Relaxed structures: Im-3m Ta(110) on P42/mnm TiO2(100)

7 cells of Ta(110) on 4 of TiO2(100), with [1-13] along [01-1]; the film is strained by +1.2% and −0.1% in the plane and −0.5% along its normal. The learned potential PET-MAD placed the film on the substrate, for up to three pairs of terminations. DFT then relaxed up to 6 Å on each side of the interface, with the rest of the substrate held and the rest of the film rigid, and the same atoms of each slab alone.

The strained slab of Im-3m Ta(110) alone (Ta35), relaxed in r2SCAN+rVV10:
35
Lattice="2.9574 4.5875 0 -8.8722 4.5875 0 0 0 22.4" pbc="T T F"
Ta -2.359 1.756 6.666
Ta 0.176 3.066 6.666
Ta -4.471 3.722 6.665
Ta 2.711 4.378 6.666
Ta -1.936 5.032 6.666
Ta -6.584 5.688 6.665
Ta -4.049 6.999 6.666
Ta -0.035 1.428 8.883
Ta -2.147 3.394 8.883
Ta -6.795 4.049 8.883
Ta 0.387 4.705 8.883
Ta -4.26 5.36 8.883
Ta -1.725 6.671 8.883
Ta -6.372 7.326 8.883
Ta -2.359 1.755 11.201
Ta 0.176 3.066 11.201
Ta -4.471 3.721 11.201
Ta 2.711 4.377 11.201
Ta -1.936 5.032 11.201
Ta -6.584 5.688 11.201
Ta -4.049 6.998 11.201
Ta -0.034 1.427 13.555
Ta -2.146 3.393 13.555
Ta -6.794 4.048 13.555
Ta 0.389 4.704 13.555
Ta -4.259 5.359 13.555
Ta -1.724 6.67 13.555
Ta -6.371 7.325 13.555
Ta -2.353 1.753 15.748
Ta 0.182 3.064 15.748
Ta -4.465 3.719 15.748
Ta 2.717 4.374 15.748
Ta -1.931 5.03 15.748
Ta -6.578 5.685 15.748
Ta -4.043 6.996 15.748
